Relaxed structures from a DFT study of NiAl (Pm-3m); under a constant hydrostatic pressure of 8 GPa, in tension along [100]

They can include metastable forms, forms that only their symmetry keeps from distorting, and reference structures, such as a clean host or a free molecule. Many lattices were held, and may come from another functional.

The crystal (NiAl), relaxed in r2SCAN with its tensile strain held at 1% and its other strains free, under a hydrostatic pressure of 8 GPa:
{"group": "P4/mmm", "cell": {"a": 2.811, "c": 2.85}, "sites": [["Al", "1d", 0.5, 0.5, 0.5], ["Ni", "1a", 0, 0, 0]]}

The crystal (NiAl), relaxed in r2SCAN with its tensile strain held at 2.5% and its other strains free, under a hydrostatic pressure of 8 GPa:
{"group": "P4/mmm", "cell": {"a": 2.794, "c": 2.892}, "sites": [["Al", "1d", 0.5, 0.5, 0.5], ["Ni", "1a", 0, 0, 0]]}

The crystal (NiAl), relaxed in r2SCAN with its tensile strain held at 5% and its other strains free, under a hydrostatic pressure of 8 GPa:
{"group": "P4/mmm", "cell": {"a": 2.767, "c": 2.963}, "sites": [["Al", "1d", 0.5, 0.5, 0.5], ["Ni", "1a", 0, 0, 0]]}

The crystal (NiAl), relaxed in r2SCAN with its tensile strain held at 7.5% and its other strains free, under a hydrostatic pressure of 8 GPa:
{"group": "P4/mmm", "cell": {"a": 2.74, "c": 3.033}, "sites": [["Al", "1d", 0.5, 0.5, 0.5], ["Ni", "1a", 0, 0, 0]]}

The crystal (NiAl), relaxed in r2SCAN with its tensile strain held at 10% and its other strains free, under a hydrostatic pressure of 8 GPa:
{"group": "P4/mmm", "cell": {"a": 2.713, "c": 3.104}, "sites": [["Al", "1d", 0.5, 0.5, 0.5], ["Ni", "1a", 0, 0, 0]]}

The crystal (NiAl), relaxed in r2SCAN with its tensile strain held at 12.5% and its other strains free, under a hydrostatic pressure of 8 GPa:
{"group": "P4/mmm", "cell": {"a": 2.688, "c": 3.174}, "sites": [["Al", "1d", 0.5, 0.5, 0.5], ["Ni", "1a", 0, 0, 0]]}

The crystal (NiAl), relaxed in r2SCAN with its tensile strain held at 15% and its other strains free, under a hydrostatic pressure of 8 GPa:
{"group": "P4/mmm", "cell": {"a": 2.664, "c": 3.245}, "sites": [["Al", "1d", 0.5, 0.5, 0.5], ["Ni", "1a", 0, 0, 0]]}

The crystal (NiAl), relaxed in r2SCAN with its tensile strain held at 17.5% and its other strains free, under a hydrostatic pressure of 8 GPa:
{"group": "P4/mmm", "cell": {"a": 2.64, "c": 3.315}, "sites": [["Al", "1d", 0.5, 0.5, 0.5], ["Ni", "1a", 0, 0, 0]]}

The crystal (NiAl), relaxed in r2SCAN with its tensile strain held at 20% and its other strains free, under a hydrostatic pressure of 8 GPa:
{"group": "P4/mmm", "cell": {"a": 2.617, "c": 3.386}, "sites": [["Al", "1d", 0.5, 0.5, 0.5], ["Ni", "1a", 0, 0, 0]]}

The crystal (NiAl), relaxed in r2SCAN with its tensile strain held at 22.5% and its other strains free, under a hydrostatic pressure of 8 GPa:
{"group": "P4/mmm", "cell": {"a": 2.595, "c": 3.456}, "sites": [["Al", "1d", 0.5, 0.5, 0.5], ["Ni", "1a", 0, 0, 0]]}

The crystal (NiAl), relaxed in r2SCAN with its tensile strain held at 25% and its other strains free, under a hydrostatic pressure of 8 GPa:
{"group": "P4/mmm", "cell": {"a": 2.576, "c": 3.527}, "sites": [["Al", "1d", 0.5, 0.5, 0.5], ["Ni", "1a", 0, 0, 0]]}

The crystal (NiAl), relaxed in r2SCAN with its tensile strain held at 27.5% and its other strains free, under a hydrostatic pressure of 8 GPa:
{"group": "P4/mmm", "cell": {"a": 2.559, "c": 3.597}, "sites": [["Al", "1d", 0.5, 0.5, 0.5], ["Ni", "1a", 0, 0, 0]]}

The crystal (NiAl), relaxed in r2SCAN with its tensile strain held at 30% and its other strains free, under a hydrostatic pressure of 8 GPa:
{"group": "P4/mmm", "cell": {"a": 2.545, "c": 3.668}, "sites": [["Al", "1d", 0.5, 0.5, 0.5], ["Ni", "1a", 0, 0, 0]]}

The crystal (NiAl), relaxed in r2SCAN with its tensile strain held at 32.5% and its other strains free, under a hydrostatic pressure of 8 GPa:
{"group": "P4/mmm", "cell": {"a": 2.535, "c": 3.738}, "sites": [["Al", "1d", 0.5, 0.5, 0.5], ["Ni", "1a", 0, 0, 0]]}

The crystal (NiAl), relaxed in r2SCAN with its tensile strain held at 35% and its other strains free, under a hydrostatic pressure of 8 GPa:
{"group": "P4/mmm", "cell": {"a": 2.526, "c": 3.809}, "sites": [["Al", "1d", 0.5, 0.5, 0.5], ["Ni", "1a", 0, 0, 0]]}

The crystal (NiAl), relaxed in r2SCAN with its tensile strain held at 37.5% and its other strains free, under a hydrostatic pressure of 8 GPa:
{"group": "P4/mmm", "cell": {"a": 2.519, "c": 3.88}, "sites": [["Al", "1d", 0.5, 0.5, 0.5], ["Ni", "1a", 0, 0, 0]]}

The crystal (NiAl), relaxed in r2SCAN with its tensile strain held at 40% and its other strains free, under a hydrostatic pressure of 8 GPa:
{"group": "P4/mmm", "cell": {"a": 2.513, "c": 3.95}, "sites": [["Al", "1d", 0.5, 0.5, 0.5], ["Ni", "1a", 0, 0, 0]]}

The crystal (NiAl), relaxed in r2SCAN with its tensile strain held at 42.5% and its other strains free, under a hydrostatic pressure of 8 GPa:
{"group": "P4/mmm", "cell": {"a": 2.507, "c": 4.021}, "sites": [["Al", "1d", 0.5, 0.5, 0.5], ["Ni", "1a", 0, 0, 0]]}

The crystal (NiAl), relaxed in r2SCAN with its tensile strain held at 45% and its other strains free, under a hydrostatic pressure of 8 GPa:
{"group": "P4/mmm", "cell": {"a": 2.501, "c": 4.091}, "sites": [["Al", "1d", 0.5, 0.5, 0.5], ["Ni", "1a", 0, 0, 0]]}

The crystal (NiAl), relaxed in r2SCAN with its tensile strain held at 47.5% and its other strains free, under a hydrostatic pressure of 8 GPa:
{"group": "P4/mmm", "cell": {"a": 2.497, "c": 4.162}, "sites": [["Al", "1d", 0.5, 0.5, 0.5], ["Ni", "1a", 0, 0, 0]]}

The crystal (NiAl), relaxed in r2SCAN with its tensile strain held at 50% and its other strains free, under a hydrostatic pressure of 8 GPa:
{"group": "P4/mmm", "cell": {"a": 2.492, "c": 4.232}, "sites": [["Al", "1d", 0.5, 0.5, 0.5], ["Ni", "1a", 0, 0, 0]]}

The crystal (NiAl), relaxed in r2SCAN with its tensile strain held at 52.5% and its other strains free, under a hydrostatic pressure of 8 GPa:
{"group": "P4/mmm", "cell": {"a": 2.488, "c": 4.303}, "sites": [["Al", "1d", 0.5, 0.5, 0.5], ["Ni", "1a", 0, 0, 0]]}

The crystal (NiAl), relaxed in r2SCAN with its tensile strain held at 55% and its other strains free, under a hydrostatic pressure of 8 GPa:
{"group": "P4/mmm", "cell": {"a": 2.484, "c": 4.373}, "sites": [["Al", "1d", 0.5, 0.5, 0.5], ["Ni", "1a", 0, 0, 0]]}

The crystal (NiAl), relaxed in r2SCAN with its tensile strain held at 57.5% and its other strains free, under a hydrostatic pressure of 8 GPa:
{"group": "P4/mmm", "cell": {"a": 2.48, "c": 4.444}, "sites": [["Al", "1d", 0.5, 0.5, 0.5], ["Ni", "1a", 0, 0, 0]]}

The crystal (NiAl), relaxed in r2SCAN with its tensile strain held at 60% and its other strains free, under a hydrostatic pressure of 8 GPa:
{"group": "P4/mmm", "cell": {"a": 2.477, "c": 4.514}, "sites": [["Al", "1d", 0.5, 0.5, 0.5], ["Ni", "1a", 0, 0, 0]]}

The crystal (NiAl), relaxed in r2SCAN with its tensile strain held at 65% and its other strains free, under a hydrostatic pressure of 8 GPa:
{"group": "P4/mmm", "cell": {"a": 2.471, "c": 4.655}, "sites": [["Al", "1d", 0.5, 0.5, 0.5], ["Ni", "1a", 0, 0, 0]]}

The crystal (NiAl), relaxed in r2SCAN with its tensile strain held at 67.5% and its other strains free, under a hydrostatic pressure of 8 GPa:
{"group": "P4/mmm", "cell": {"a": 2.467, "c": 4.726}, "sites": [["Al", "1d", 0.5, 0.5, 0.5], ["Ni", "1a", 0, 0, 0]]}

The crystal (NiAl), relaxed in r2SCAN with its tensile strain held at 70% and its other strains free, under a hydrostatic pressure of 8 GPa:
{"group": "P4/mmm", "cell": {"a": 2.463, "c": 4.797}, "sites": [["Al", "1d", 0.5, 0.5, 0.5], ["Ni", "1a", 0, 0, 0]]}

The crystal (NiAl), relaxed in r2SCAN with its tensile strain held at 62.5% and its other strains free, under a hydrostatic pressure of 8 GPa:
{"group": "P4/mmm", "cell": {"a": 2.474, "c": 4.585}, "sites": [["Al", "1d", 0.5, 0.5, 0.5], ["Ni", "1a", 0, 0, 0]]}

The crystal (NiAl), relaxed in PBEsol with its tensile strain held at 1% and its other strains free, under a hydrostatic pressure of 8 GPa:
{"group": "P4/mmm", "cell": {"a": 2.813, "c": 2.852}, "sites": [["Al", "1d", 0.5, 0.5, 0.5], ["Ni", "1a", 0, 0, 0]]}

The crystal (NiAl), relaxed in PBEsol with its tensile strain held at 2.5% and its other strains free, under a hydrostatic pressure of 8 GPa:
{"group": "P4/mmm", "cell": {"a": 2.796, "c": 2.895}, "sites": [["Al", "1d", 0.5, 0.5, 0.5], ["Ni", "1a", 0, 0, 0]]}

The crystal (NiAl), relaxed in PBEsol with its tensile strain held at 5% and its other strains free, under a hydrostatic pressure of 8 GPa:
{"group": "P4/mmm", "cell": {"a": 2.768, "c": 2.965}, "sites": [["Al", "1d", 0.5, 0.5, 0.5], ["Ni", "1a", 0, 0, 0]]}

The crystal (NiAl), relaxed in PBEsol with its tensile strain held at 7.5% and its other strains free, under a hydrostatic pressure of 8 GPa:
{"group": "P4/mmm", "cell": {"a": 2.741, "c": 3.036}, "sites": [["Al", "1d", 0.5, 0.5, 0.5], ["Ni", "1a", 0, 0, 0]]}

The crystal (NiAl), relaxed in PBEsol with its tensile strain held at 10% and its other strains free, under a hydrostatic pressure of 8 GPa:
{"group": "P4/mmm", "cell": {"a": 2.715, "c": 3.106}, "sites": [["Al", "1d", 0.5, 0.5, 0.5], ["Ni", "1a", 0, 0, 0]]}

The crystal (NiAl), relaxed in PBEsol with its tensile strain held at 12.5% and its other strains free, under a hydrostatic pressure of 8 GPa:
{"group": "P4/mmm", "cell": {"a": 2.689, "c": 3.177}, "sites": [["Al", "1d", 0.5, 0.5, 0.5], ["Ni", "1a", 0, 0, 0]]}

The crystal (NiAl), relaxed in PBEsol with its tensile strain held at 15% and its other strains free, under a hydrostatic pressure of 8 GPa:
{"group": "P4/mmm", "cell": {"a": 2.665, "c": 3.248}, "sites": [["Al", "1d", 0.5, 0.5, 0.5], ["Ni", "1a", 0, 0, 0]]}

The crystal (NiAl), relaxed in PBEsol with its tensile strain held at 17.5% and its other strains free, under a hydrostatic pressure of 8 GPa:
{"group": "P4/mmm", "cell": {"a": 2.641, "c": 3.318}, "sites": [["Al", "1d", 0.5, 0.5, 0.5], ["Ni", "1a", 0, 0, 0]]}

The crystal (NiAl), relaxed in PBEsol with its tensile strain held at 20% and its other strains free, under a hydrostatic pressure of 8 GPa:
{"group": "P4/mmm", "cell": {"a": 2.619, "c": 3.389}, "sites": [["Al", "1d", 0.5, 0.5, 0.5], ["Ni", "1a", 0, 0, 0]]}

The crystal (NiAl), relaxed in PBEsol with its tensile strain held at 22.5% and its other strains free, under a hydrostatic pressure of 8 GPa:
{"group": "P4/mmm", "cell": {"a": 2.596, "c": 3.459}, "sites": [["Al", "1d", 0.5, 0.5, 0.5], ["Ni", "1a", 0, 0, 0]]}

The crystal (NiAl), relaxed in PBEsol with its tensile strain held at 25% and its other strains free, under a hydrostatic pressure of 8 GPa:
{"group": "P4/mmm", "cell": {"a": 2.578, "c": 3.53}, "sites": [["Al", "1d", 0.5, 0.5, 0.5], ["Ni", "1a", 0, 0, 0]]}

The crystal (NiAl), relaxed in PBEsol with its tensile strain held at 27.5% and its other strains free, under a hydrostatic pressure of 8 GPa:
{"group": "P4/mmm", "cell": {"a": 2.561, "c": 3.601}, "sites": [["Al", "1d", 0.5, 0.5, 0.5], ["Ni", "1a", 0, 0, 0]]}

The crystal (NiAl), relaxed in PBEsol with its tensile strain held at 30% and its other strains free, under a hydrostatic pressure of 8 GPa:
{"group": "P4/mmm", "cell": {"a": 2.547, "c": 3.671}, "sites": [["Al", "1d", 0.5, 0.5, 0.5], ["Ni", "1a", 0, 0, 0]]}

The crystal (NiAl), relaxed in PBEsol with its tensile strain held at 32.5% and its other strains free, under a hydrostatic pressure of 8 GPa:
{"group": "P4/mmm", "cell": {"a": 2.537, "c": 3.742}, "sites": [["Al", "1d", 0.5, 0.5, 0.5], ["Ni", "1a", 0, 0, 0]]}

The crystal (NiAl), relaxed in PBEsol with its tensile strain held at 35% and its other strains free, under a hydrostatic pressure of 8 GPa:
{"group": "P4/mmm", "cell": {"a": 2.528, "c": 3.812}, "sites": [["Al", "1d", 0.5, 0.5, 0.5], ["Ni", "1a", 0, 0, 0]]}

The crystal (NiAl), relaxed in PBEsol with its tensile strain held at 37.5% and its other strains free, under a hydrostatic pressure of 8 GPa:
{"group": "P4/mmm", "cell": {"a": 2.519, "c": 3.883}, "sites": [["Al", "1d", 0.5, 0.5, 0.5], ["Ni", "1a", 0, 0, 0]]}

The crystal (NiAl), relaxed in PBEsol with its tensile strain held at 40% and its other strains free, under a hydrostatic pressure of 8 GPa:
{"group": "P4/mmm", "cell": {"a": 2.513, "c": 3.954}, "sites": [["Al", "1d", 0.5, 0.5, 0.5], ["Ni", "1a", 0, 0, 0]]}

The crystal (NiAl), relaxed in PBEsol with its tensile strain held at 42.5% and its other strains free, under a hydrostatic pressure of 8 GPa:
{"group": "P4/mmm", "cell": {"a": 2.507, "c": 4.024}, "sites": [["Al", "1d", 0.5, 0.5, 0.5], ["Ni", "1a", 0, 0, 0]]}

The crystal (NiAl), relaxed in PBEsol with its tensile strain held at 45% and its other strains free, under a hydrostatic pressure of 8 GPa:
{"group": "P4/mmm", "cell": {"a": 2.502, "c": 4.095}, "sites": [["Al", "1d", 0.5, 0.5, 0.5], ["Ni", "1a", 0, 0, 0]]}

The crystal (NiAl), relaxed in PBEsol with its tensile strain held at 47.5% and its other strains free, under a hydrostatic pressure of 8 GPa:
{"group": "P4/mmm", "cell": {"a": 2.497, "c": 4.165}, "sites": [["Al", "1d", 0.5, 0.5, 0.5], ["Ni", "1a", 0, 0, 0]]}

The crystal (NiAl), relaxed in PBEsol with its tensile strain held at 50% and its other strains free, under a hydrostatic pressure of 8 GPa:
{"group": "P4/mmm", "cell": {"a": 2.492, "c": 4.236}, "sites": [["Al", "1d", 0.5, 0.5, 0.5], ["Ni", "1a", 0, 0, 0]]}

The crystal (NiAl), relaxed in PBEsol with its tensile strain held at 52.5% and its other strains free, under a hydrostatic pressure of 8 GPa:
{"group": "P4/mmm", "cell": {"a": 2.488, "c": 4.307}, "sites": [["Al", "1d", 0.5, 0.5, 0.5], ["Ni", "1a", 0, 0, 0]]}

The crystal (NiAl), relaxed in PBEsol with its tensile strain held at 55% and its other strains free, under a hydrostatic pressure of 8 GPa:
{"group": "P4/mmm", "cell": {"a": 2.484, "c": 4.377}, "sites": [["Al", "1d", 0.5, 0.5, 0.5], ["Ni", "1a", 0, 0, 0]]}

The crystal (NiAl), relaxed in PBEsol with its tensile strain held at 57.5% and its other strains free, under a hydrostatic pressure of 8 GPa:
{"group": "P4/mmm", "cell": {"a": 2.48, "c": 4.448}, "sites": [["Al", "1d", 0.5, 0.5, 0.5], ["Ni", "1a", 0, 0, 0]]}

The crystal (NiAl), relaxed in PBEsol with its tensile strain held at 60% and its other strains free, under a hydrostatic pressure of 8 GPa:
{"group": "P4/mmm", "cell": {"a": 2.476, "c": 4.518}, "sites": [["Al", "1d", 0.5, 0.5, 0.5], ["Ni", "1a", 0, 0, 0]]}

The crystal (NiAl), relaxed in PBEsol with its tensile strain held at 65% and its other strains free, under a hydrostatic pressure of 8 GPa:
{"group": "P4/mmm", "cell": {"a": 2.468, "c": 4.66}, "sites": [["Al", "1d", 0.5, 0.5, 0.5], ["Ni", "1a", 0, 0, 0]]}

The crystal (NiAl), relaxed in PBEsol with its tensile strain held at 67.5% and its other strains free, under a hydrostatic pressure of 8 GPa:
{"group": "P4/mmm", "cell": {"a": 2.464, "c": 4.73}, "sites": [["Al", "1d", 0.5, 0.5, 0.5], ["Ni", "1a", 0, 0, 0]]}

The crystal (NiAl), relaxed in PBEsol with its tensile strain held at 70% and its other strains free, under a hydrostatic pressure of 8 GPa:
{"group": "P4/mmm", "cell": {"a": 2.459, "c": 4.801}, "sites": [["Al", "1d", 0.5, 0.5, 0.5], ["Ni", "1a", 0, 0, 0]]}

The crystal (NiAl), relaxed in PBEsol with its tensile strain held at 62.5% and its other strains free, under a hydrostatic pressure of 8 GPa:
{"group": "P4/mmm", "cell": {"a": 2.472, "c": 4.589}, "sites": [["Al", "1d", 0.5, 0.5, 0.5], ["Ni", "1a", 0, 0, 0]]}

The crystal (NiAl), relaxed in RPBE with its tensile strain held at 1% and its other strains free, under a hydrostatic pressure of 8 GPa:
{"group": "P4/mmm", "cell": {"a": 2.858, "c": 2.898}, "sites": [["Al", "1d", 0.5, 0.5, 0.5], ["Ni", "1a", 0, 0, 0]]}

The crystal (NiAl), relaxed in RPBE with its tensile strain held at 2.5% and its other strains free, under a hydrostatic pressure of 8 GPa:
{"group": "P4/mmm", "cell": {"a": 2.841, "c": 2.941}, "sites": [["Al", "1d", 0.5, 0.5, 0.5], ["Ni", "1a", 0, 0, 0]]}

The crystal (NiAl), relaxed in RPBE with its tensile strain held at 5% and its other strains free, under a hydrostatic pressure of 8 GPa:
{"group": "P4/mmm", "cell": {"a": 2.813, "c": 3.013}, "sites": [["Al", "1d", 0.5, 0.5, 0.5], ["Ni", "1a", 0, 0, 0]]}

The crystal (NiAl), relaxed in RPBE with its tensile strain held at 7.5% and its other strains free, under a hydrostatic pressure of 8 GPa:
{"group": "P4/mmm", "cell": {"a": 2.785, "c": 3.085}, "sites": [["Al", "1d", 0.5, 0.5, 0.5], ["Ni", "1a", 0, 0, 0]]}

The crystal (NiAl), relaxed in RPBE with its tensile strain held at 10% and its other strains free, under a hydrostatic pressure of 8 GPa:
{"group": "P4/mmm", "cell": {"a": 2.758, "c": 3.156}, "sites": [["Al", "1d", 0.5, 0.5, 0.5], ["Ni", "1a", 0, 0, 0]]}

The crystal (NiAl), relaxed in RPBE with its tensile strain held at 12.5% and its other strains free, under a hydrostatic pressure of 8 GPa:
{"group": "P4/mmm", "cell": {"a": 2.733, "c": 3.228}, "sites": [["Al", "1d", 0.5, 0.5, 0.5], ["Ni", "1a", 0, 0, 0]]}

The crystal (NiAl), relaxed in RPBE with its tensile strain held at 15% and its other strains free, under a hydrostatic pressure of 8 GPa:
{"group": "P4/mmm", "cell": {"a": 2.708, "c": 3.3}, "sites": [["Al", "1d", 0.5, 0.5, 0.5], ["Ni", "1a", 0, 0, 0]]}

The crystal (NiAl), relaxed in RPBE with its tensile strain held at 17.5% and its other strains free, under a hydrostatic pressure of 8 GPa:
{"group": "P4/mmm", "cell": {"a": 2.684, "c": 3.372}, "sites": [["Al", "1d", 0.5, 0.5, 0.5], ["Ni", "1a", 0, 0, 0]]}

The crystal (NiAl), relaxed in RPBE with its tensile strain held at 20% and its other strains free, under a hydrostatic pressure of 8 GPa:
{"group": "P4/mmm", "cell": {"a": 2.662, "c": 3.443}, "sites": [["Al", "1d", 0.5, 0.5, 0.5], ["Ni", "1a", 0, 0, 0]]}

The crystal (NiAl), relaxed in RPBE with its tensile strain held at 22.5% and its other strains free, under a hydrostatic pressure of 8 GPa:
{"group": "P4/mmm", "cell": {"a": 2.64, "c": 3.515}, "sites": [["Al", "1d", 0.5, 0.5, 0.5], ["Ni", "1a", 0, 0, 0]]}

The crystal (NiAl), relaxed in RPBE with its tensile strain held at 25% and its other strains free, under a hydrostatic pressure of 8 GPa:
{"group": "P4/mmm", "cell": {"a": 2.621, "c": 3.587}, "sites": [["Al", "1d", 0.5, 0.5, 0.5], ["Ni", "1a", 0, 0, 0]]}

The crystal (NiAl), relaxed in RPBE with its tensile strain held at 27.5% and its other strains free, under a hydrostatic pressure of 8 GPa:
{"group": "P4/mmm", "cell": {"a": 2.604, "c": 3.659}, "sites": [["Al", "1d", 0.5, 0.5, 0.5], ["Ni", "1a", 0, 0, 0]]}

The crystal (NiAl), relaxed in RPBE with its tensile strain held at 30% and its other strains free, under a hydrostatic pressure of 8 GPa:
{"group": "P4/mmm", "cell": {"a": 2.59, "c": 3.73}, "sites": [["Al", "1d", 0.5, 0.5, 0.5], ["Ni", "1a", 0, 0, 0]]}

The crystal (NiAl), relaxed in RPBE with its tensile strain held at 32.5% and its other strains free, under a hydrostatic pressure of 8 GPa:
{"group": "P4/mmm", "cell": {"a": 2.579, "c": 3.802}, "sites": [["Al", "1d", 0.5, 0.5, 0.5], ["Ni", "1a", 0, 0, 0]]}

The crystal (NiAl), relaxed in RPBE with its tensile strain held at 35% and its other strains free, under a hydrostatic pressure of 8 GPa:
{"group": "P4/mmm", "cell": {"a": 2.57, "c": 3.874}, "sites": [["Al", "1d", 0.5, 0.5, 0.5], ["Ni", "1a", 0, 0, 0]]}

The crystal (NiAl), relaxed in RPBE with its tensile strain held at 37.5% and its other strains free, under a hydrostatic pressure of 8 GPa:
{"group": "P4/mmm", "cell": {"a": 2.562, "c": 3.946}, "sites": [["Al", "1d", 0.5, 0.5, 0.5], ["Ni", "1a", 0, 0, 0]]}

The crystal (NiAl), relaxed in RPBE with its tensile strain held at 40% and its other strains free, under a hydrostatic pressure of 8 GPa:
{"group": "P4/mmm", "cell": {"a": 2.556, "c": 4.017}, "sites": [["Al", "1d", 0.5, 0.5, 0.5], ["Ni", "1a", 0, 0, 0]]}

The crystal (NiAl), relaxed in RPBE with its tensile strain held at 42.5% and its other strains free, under a hydrostatic pressure of 8 GPa:
{"group": "P4/mmm", "cell": {"a": 2.55, "c": 4.089}, "sites": [["Al", "1d", 0.5, 0.5, 0.5], ["Ni", "1a", 0, 0, 0]]}

The crystal (NiAl), relaxed in RPBE with its tensile strain held at 45% and its other strains free, under a hydrostatic pressure of 8 GPa:
{"group": "P4/mmm", "cell": {"a": 2.544, "c": 4.161}, "sites": [["Al", "1d", 0.5, 0.5, 0.5], ["Ni", "1a", 0, 0, 0]]}

The crystal (NiAl), relaxed in RPBE with its tensile strain held at 47.5% and its other strains free, under a hydrostatic pressure of 8 GPa:
{"group": "P4/mmm", "cell": {"a": 2.54, "c": 4.233}, "sites": [["Al", "1d", 0.5, 0.5, 0.5], ["Ni", "1a", 0, 0, 0]]}

The crystal (NiAl), relaxed in RPBE with its tensile strain held at 50% and its other strains free, under a hydrostatic pressure of 8 GPa:
{"group": "P4/mmm", "cell": {"a": 2.535, "c": 4.304}, "sites": [["Al", "1d", 0.5, 0.5, 0.5], ["Ni", "1a", 0, 0, 0]]}

The crystal (NiAl), relaxed in RPBE with its tensile strain held at 52.5% and its other strains free, under a hydrostatic pressure of 8 GPa:
{"group": "P4/mmm", "cell": {"a": 2.532, "c": 4.376}, "sites": [["Al", "1d", 0.5, 0.5, 0.5], ["Ni", "1a", 0, 0, 0]]}

The crystal (NiAl), relaxed in RPBE with its tensile strain held at 55% and its other strains free, under a hydrostatic pressure of 8 GPa:
{"group": "P4/mmm", "cell": {"a": 2.528, "c": 4.448}, "sites": [["Al", "1d", 0.5, 0.5, 0.5], ["Ni", "1a", 0, 0, 0]]}

The crystal (NiAl), relaxed in RPBE with its tensile strain held at 57.5% and its other strains free, under a hydrostatic pressure of 8 GPa:
{"group": "P4/mmm", "cell": {"a": 2.524, "c": 4.52}, "sites": [["Al", "1d", 0.5, 0.5, 0.5], ["Ni", "1a", 0, 0, 0]]}

The crystal (NiAl), relaxed in RPBE with its tensile strain held at 62.5% and its other strains free, under a hydrostatic pressure of 8 GPa:
{"group": "P4/mmm", "cell": {"a": 2.516, "c": 4.663}, "sites": [["Al", "1d", 0.5, 0.5, 0.5], ["Ni", "1a", 0, 0, 0]]}

The crystal (NiAl), relaxed in RPBE with its tensile strain held at 65% and its other strains free, under a hydrostatic pressure of 8 GPa:
{"group": "P4/mmm", "cell": {"a": 2.512, "c": 4.735}, "sites": [["Al", "1d", 0.5, 0.5, 0.5], ["Ni", "1a", 0, 0, 0]]}

The crystal (NiAl), relaxed in RPBE with its tensile strain held at 67.5% and its other strains free, under a hydrostatic pressure of 8 GPa:
{"group": "P4/mmm", "cell": {"a": 2.508, "c": 4.806}, "sites": [["Al", "1d", 0.5, 0.5, 0.5], ["Ni", "1a", 0, 0, 0]]}

The crystal (NiAl), relaxed in RPBE with its tensile strain held at 70% and its other strains free, under a hydrostatic pressure of 8 GPa:
{"group": "P4/mmm", "cell": {"a": 2.504, "c": 4.878}, "sites": [["Al", "1d", 0.5, 0.5, 0.5], ["Ni", "1a", 0, 0, 0]]}

The crystal (NiAl), relaxed in RPBE with its tensile strain held at 60% and its other strains free, under a hydrostatic pressure of 8 GPa:
{"group": "P4/mmm", "cell": {"a": 2.52, "c": 4.591}, "sites": [["Al", "1d", 0.5, 0.5, 0.5], ["Ni", "1a", 0, 0, 0]]}
